Relaxed crystal structures

SrCuSb2O5 (P4/mbm), relaxed in r2SCAN:
{"group": "P4/mbm", "cell": {"a": 5.803, "c": 7.183}, "sites": [["Sr", "2c", 0, 0.5, 0.5], ["Cu", "2d", 0, 0.5, 0], ["Sb", "4e", 0, 0, 0.2097], ["O", "2b", 0, 0, 0.5], ["O", "8k", 0.1882, 0.6882, 0.2235]]}

SrCuSb2O5 (P-3), relaxed in r2SCAN:
{"group": "P-3", "cell": {"a": 5.261, "c": 34.783}, "sites": [["Sr", "2c", 0, 0, 0.1111], ["Sr", "2c", 0, 0, 0.2664], ["Sr", "2c", 0, 0, 0.4221], ["Cu", "6g", 0.34, 0.1698, 0.0272], ["Sb", "2d", "1/3", "2/3", 0.0508], ["Sb", "2d", "1/3", "2/3", 0.1876], ["Sb", "2d", "1/3", "2/3", 0.8121], ["Sb", "2d", "1/3", "2/3", 0.3439], ["Sb", "2d", "1/3", "2/3", 0.6561], ["Sb", "2d", "1/3", "2/3", 0.5], ["O", "6g", 0.3761, 0.0009, 0.1556], ["O", "6g", 0.625, -0.0006, 0.2194], ["O", "6g", 0.3767, 0, 0.3118], ["O", "6g", 0.6245, 0, 0.3757], ["O", "6g", 0.3761, 0, 0.4681]]}

SrCuSb2O5 (P-1), relaxed in r2SCAN:
{"group": "P-1", "cell": {"a": 5.278, "b": 8.79, "c": 7.718, "alpha": 73.24, "beta": 65.3, "gamma": 90.05}, "sites": [["Cu", "1a", 0, 0, 0], ["Cu", "1c", 0, 0.5, 0], ["Sr", "2i", 0.4938, 0.2701, -0.0555], ["Sb", "2i", 0.3048, 0.9451, 0.377], ["Sb", "2i", 0.2978, 0.3586, 0.3886], ["O", "2i", 0.4652, 0.1751, 0.291], ["O", "2i", 0.2168, 0.9755, 0.1493], ["O", "2i", 0.6622, 0.8742, 0.2442], ["O", "2i", 0.2118, 0.4443, 0.1555], ["O", "2i", 0.6571, 0.4953, 0.2471]]}

SrCuSb2O5 (P1), relaxed in r2SCAN:
{"group": "P1", "cell": {"a": 5.348, "b": 4.783, "c": 11.729, "alpha": 99.43, "beta": 86.09, "gamma": 90.17}, "sites": [["Sb", "1a", 0, 0, 0], ["Sb", "1a", 0.5043, 0.4533, 0.05], ["Sb", "1a", -0.1059, 0.542, 0.274], ["Sb", "1a", 0.0905, 0.4547, 0.7349], ["Sr", "1a", 0.3922, 0.0398, 0.2556], ["Sr", "1a", 0.5855, 0.9741, 0.7628], ["Cu", "1a", 0.2403, -0.3537, 0.489], ["Cu", "1a", 0.7495, 0.3485, 0.5199], ["O", "1a", 0.3031, 0.1854, 0.9362], ["O", "1a", 0.7916, 0.2851, 0.9374], ["O", "1a", 0.6864, 0.8426, 0.0611], ["O", "1a", 0.2095, 0.7311, 0.0631], ["O", "1a", 0.0338, 0.2298, 0.1573], ["O", "1a", 0.9673, 0.7869, 0.8431], ["O", "1a", 0.2362, 0.5843, 0.3319], ["O", "1a", 0.7571, 0.257, 0.3638], ["O", "1a", 0.2418, 0.7311, 0.6435], ["O", "1a", 0.749, 0.4121, 0.6782]]}

SrCuSb2O5 (P-1), relaxed in r2SCAN:
{"group": "P-1", "cell": {"a": 5.256, "b": 5.282, "c": 46.758, "alpha": 87.26, "beta": 93.4, "gamma": 119.71}, "sites": [["Cu", "2i", 0.3308, 0.1415, 0.0207], ["Cu", "2i", 0.8425, 0.1675, 0.022], ["Cu", "2i", 0.8584, 0.6712, 0.021], ["Cu", "2i", 0.3364, 0.669, 0.0214], ["Sb", "2i", 0.5262, 0.474, 0.063], ["Sr", "2i", -0.1253, 0.1288, 0.1], ["Sr", "2i", -0.0729, 0.1048, 0.2162], ["Sr", "2i", -0.0204, 0.0806, 0.332], ["Sr", "2i", 0.0266, 0.0587, 0.4482], ["Sb", "2i", 0.2346, 0.7843, 0.1582], ["Sb", "2i", 0.5673, 0.4494, 0.1579], ["O", "2i", 0.264, 0.121, 0.1343], ["O", "2i", -0.1069, 0.4966, 0.1343], ["O", "2i", 0.5173, 0.7488, 0.1344], ["O", "2i", 0.5345, 0.1123, 0.1817], ["O", "2i", -0.0907, 0.7341, 0.1817], ["O", "2i", 0.2878, 0.4885, 0.1817], ["Sb", "2i", 0.2868, 0.7602, 0.274], ["Sb", "2i", 0.6197, 0.4252, 0.274], ["O", "2i", 0.3201, 0.0981, 0.2502], ["O", "2i", -0.0559, 0.4752, 0.2502], ["O", "2i", 0.5665, 0.7206, 0.2502], ["O", "2i", 0.5867, 0.0874, 0.2977], ["O", "2i", -0.0377, 0.7108, 0.2977], ["O", "2i", 0.3393, 0.4644, 0.2977], ["Sb", "2i", 0.3397, 0.7361, 0.3897], ["Sb", "2i", 0.6727, 0.401, 0.3901], ["O", "2i", 0.3711, 0.0745, 0.3662], ["O", "2i", -0.0035, 0.4524, 0.3661], ["O", "2i", 0.6187, 0.6946, 0.3661], ["O", "2i", 0.6454, 0.0618, 0.4129], ["O", "2i", 0.0171, 0.6863, 0.414], ["O", "2i", 0.3928, 0.4412, 0.4138], ["Sb", "2i", 0.3269, 0.6777, 0.4899], ["O", "2i", 0.0362, 0.2978, 0.5135], ["O", "2i", 0.477, 0.882, 0.5262]]}

SrCuSb2O5 (P-31m), relaxed in r2SCAN:
{"group": "P-31m", "cell": {"a": 5.252, "c": 36.139}, "sites": [["Sr", "2e", 0, 0, 0.0752], ["Sr", "2e", 0, 0, 0.2255], ["Sr", "2e", 0, 0, 0.3757], ["Cu", "6k", 0.4999, 0, 0.437], ["Sb", "2c", "1/3", "2/3", 0], ["Sb", "2d", "1/3", "2/3", 0.5], ["Sb", "4h", "1/3", "2/3", 0.1504], ["Sb", "4h", "1/3", "2/3", 0.3008], ["O", "6k", 0.374, 0, 0.3315], ["O", "6k", 0.3758, 0, 0.0307], ["O", "6k", 0.376, 0, 0.1812], ["O", "6k", 0.3758, 0, 0.7298], ["O", "6k", 0.3757, 0, 0.8803]]}

SrCuSb2O5 (R-3), relaxed in r2SCAN:
{"group": "R-3", "cell": {"a": 5.26, "c": 104.896}, "sites": [["Sr", "6c", 0, 0, 0.3712], ["Sr", "6c", 0, 0, 0.4226], ["Sr", "6c", 0, 0, 0.4742], ["Cu", "18f", 0.6605, 0.8301, 0.0091], ["Sb", "6c", 0, 0, 0.6839], ["Sb", "6c", 0, 0, 0.0632], ["Sb", "6c", 0, 0, 0.7297], ["Sb", "6c", 0, 0, 0.1149], ["Sb", "6c", 0, 0, 0.7816], ["Sb", "6c", 0, 0, 0.1667], ["O", "18f", 0.7106, 0.6677, 0.0524], ["O", "18f", 0.9587, 0.6659, 0.0736], ["O", "18f", 0.7101, 0.6667, 0.1043], ["O", "18f", 0.9579, 0.6667, 0.1255], ["O", "18f", 0.7095, 0.6667, 0.1561]]}

SrCuSb2O5 (P-1), relaxed in r2SCAN:
{"group": "P-1", "cell": {"a": 6.855, "b": 10.027, "c": 9.897, "alpha": 112.58, "beta": 87.99, "gamma": 113.74}, "sites": [["Sr", "2i", 0.1868, 0.3558, 0.4847], ["Sr", "2i", 0.2178, 0.0165, 0.1348], ["Cu", "2i", 0.0637, 0.6263, 0.1238], ["Cu", "2i", 0.1905, 1.0176, 0.5077], ["Sb", "2i", 0.2029, 0.6881, 0.8065], ["Sb", "2i", 0.3394, 0.3995, 0.1376], ["Sb", "2i", 0.3472, 0.0852, 0.7982], ["Sb", "2i", 0.3666, 0.7443, 0.4621], ["O", "2i", 0.0837, 0.9411, 0.6505], ["O", "2i", 0.0778, 0.2937, 0.2139], ["O", "2i", 0.0627, 0.4558, 0.7416], ["O", "2i", 0.1891, 0.1541, 0.9575], ["O", "2i", 0.1911, 0.644, 0.5892], ["O", "2i", 0.2116, 0.7434, 0.0197], ["O", "2i", 0.3585, 0.9234, 0.8609], ["O", "2i", 0.3569, 0.1302, 0.4041], ["O", "2i", 0.4424, 0.5629, 0.3692], ["O", "2i", 0.4991, 0.303, 0.2003]]}
